Relaxed surfaces of Zn4SeTe3 (P-43m)

Miller indices refer to the conventional cell with roughly a = 6.0 Å. A slab's termination, or an adsorbate's site, needn't be the most stable one. Unless it was free, the lattice is the bulk crystal's, which may come from another functional.

A (110) slab (3 Se, 9 Te and 12 Zn atoms), relaxed in r2SCAN+rVV10 with the first 8 atoms held:
24
Lattice="5.9805 0 0 0 8.4577 0 0 0 24.911" pbc="T T F"
Te 2.99 2.114 11.438
Zn 1.439 4.229 11.359
Te 2.99 6.343 11.438
Zn 1.439 0 11.517
Se 0 0 13.552
Zn 4.541 2.036 13.552
Te 0 4.229 13.552
Zn 4.541 6.422 13.552
Te 3.09 2.183 7.001
Te 3.09 6.275 7.001
Zn 1.976 0 7.752
Zn 1.769 4.229 7.831
Zn 4.468 2.195 9.229
Zn 4.468 6.263 9.229
Te 5.943 0 9.355
Se 5.923 4.229 9.388
Zn 1.35 0 15.673
Te 2.961 2.092 15.654
Te 2.961 6.365 15.654
Zn 1.438 4.229 15.76
Zn 4.957 2.175 17.279
Zn 4.957 6.283 17.279
Se 0.101 4.229 17.798
Te 0.157 0 18.011

A (110) slab (3 Se, 9 Te and 12 Zn atoms), relaxed in r2SCAN+rVV10:
24
Lattice="5.9805 0 0 0 8.4577 0 0 0 26.9466" pbc="T T F"
Te 3.298 5.794 6.785
Zn 1.493 4.795 8.015
Te 0.128 8.391 8.963
Zn 4.301 6.461 9.051
Se 5.813 4.263 9.525
Zn 4.885 2.01 9.688
Te 2.894 2.071 11.336
Te 2.96 6.405 11.34
Zn 1.247 8.397 11.338
Zn 1.464 4.277 11.384
Se 5.925 0.018 13.473
Zn 4.44 2.006 13.473
Te 5.902 4.217 13.473
Zn 4.499 6.457 13.473
Te 2.894 2.071 15.61
Zn 1.464 4.277 15.562
Te 2.96 6.405 15.606
Zn 1.247 8.397 15.609
Zn 4.885 2.01 17.259
Se 5.813 4.263 17.421
Zn 4.301 6.461 17.896
Te 0.128 8.391 17.983
Zn 1.493 4.795 18.931
Te 3.298 5.794 20.162

A (100) slab (3 Se, 9 Te and 12 Zn atoms), relaxed in r2SCAN+rVV10 with the first 14 atoms held:
24
Lattice="5.9805 0 0 0 5.9805 0 0 0 32.2016" pbc="T T F"
Te 2.99 0 11.56
Te 0 2.99 11.56
Zn 4.541 1.439 13.111
Zn 1.439 4.541 13.111
Se 0 0 14.55
Te 2.99 2.99 14.55
Zn 1.439 1.439 15.989
Zn 4.541 4.541 15.989
Te 2.99 0 17.54
Te 0 2.99 17.54
Zn 4.541 1.439 19.091
Zn 1.439 4.541 19.091
Se 0 0 20.53
Te 2.99 2.99 20.53
Te 3.151 2.829 8.347
Zn 1.427 4.553 8.402
Se 5.821 0.159 8.645
Zn 1.487 1.49 9.991
Zn 4.491 4.493 9.991
Zn 1.427 1.43 21.988
Zn 4.55 4.554 21.988
Te 0.219 3.205 23.595
Te 2.775 5.762 23.595
Zn 4.414 1.567 23.711

A (210) slab (4 Se, 12 Te and 16 Zn atoms), relaxed in r2SCAN+rVV10 with the first 12 atoms held:
32
Lattice="5.9805 0 0 0 13.3729 0 0 0 24.8586" pbc="T T F"
Zn 1.439 10.055 10.992
Zn 4.541 3.418 11.092
Se 0 5.349 11.736
Te 2.99 12.036 11.736
Zn 4.541 7.28 12.379
Zn 1.439 0.644 12.479
Te 2.99 2.675 13.073
Te 0 9.361 13.073
Zn 1.439 4.705 13.667
Zn 4.541 11.442 13.767
Se 0 0 14.41
Te 2.99 6.686 14.41
Te 0.342 6.681 7.395
Te 3.198 13.326 7.455
Zn 1.461 11.773 8.193
Zn 4.783 8.011 8.716
Zn 2.082 1.875 8.882
Te 3.235 4.1 8.919
Se 5.789 10.559 9.182
Zn 1.313 5.791 9.613
Zn 4.51 12.643 9.69
Te 0.036 1.305 10.37
Te 2.9 7.934 10.418
Zn 1.516 8.722 15.113
Zn 4.452 2.088 15.234
Te 2.858 10.889 15.806
Te 0.273 3.897 15.874
Zn 5.026 6.079 15.89
Zn 1.663 0.242 16.057
Zn 4.607 9.383 16.609
Se 0.228 7.863 17.075
Te 3.34 1.336 17.426

A (110) slab (5 Se, 15 Te and 20 Zn atoms), relaxed in r2SCAN+rVV10 with the first 16 atoms held:
40
Lattice="5.9805 0 0 0 8.4577 0 0 0 33.3688" pbc="T T F"
Se 0 0 13.552
Zn 4.541 2.036 13.552
Te 0 4.229 13.552
Zn 4.541 6.422 13.552
Zn 1.439 0 15.588
Te 2.99 2.114 15.667
Zn 1.439 4.229 15.745
Te 2.99 6.343 15.667
Te 0 0 17.781
Zn 4.541 2.193 17.781
Se 0 4.229 17.781
Zn 4.541 6.264 17.781
Zn 1.439 4.229 19.817
Te 2.99 2.114 19.895
Te 2.99 6.343 19.895
Zn 1.439 0 19.974
Te 3.12 2.185 6.99
Te 3.12 6.273 6.99
Zn 2.017 0 7.749
Zn 1.806 4.229 7.84
Zn 4.519 2.202 9.204
Zn 4.519 6.255 9.204
Te 5.979 0 9.345
Se 5.969 4.229 9.411
Te 3.02 2.101 11.406
Zn 1.483 4.229 11.412
Te 3.02 6.356 11.406
Zn 1.436 0 11.541
Se 0.014 0 22.028
Zn 4.545 2.027 21.997
Te 0.008 4.229 22.004
Zn 4.545 6.43 21.997
Zn 1.373 0 24.144
Te 2.979 2.093 24.112
Te 2.979 6.365 24.112
Zn 1.455 4.229 24.21
Zn 4.972 2.176 25.738
Zn 4.972 6.282 25.738
Se 0.119 4.229 26.251
Te 0.167 0 26.475
